Relaxed crystal structures

NiMnSe2 (Pmma), relaxed in r2SCAN:
{"group": "Pmma", "cell": {"a": 5.987, "b": 3.732, "c": 6.426}, "sites": [["Ni", "2a", 0, 0, 0], ["Mn", "2d", 0, 0.5, 0.5], ["Se", "2e", 0.25, 0, 0.3214], ["Se", "2f", 0.25, 0.5, 0.8445]]}

NiThSe3 (Pnma), relaxed in r2SCAN:
{"group": "Pnma", "cell": {"a": 7.378, "b": 9.379, "c": 6.491}, "sites": [["Th", "4c", 0.1187, 0.25, 0.9499], ["Ni", "4b", 0, 0, 0.5], ["Se", "4c", 0.4793, 0.25, 0.1238], ["Se", "8d", 0.3194, 0.0516, 0.6709]]}
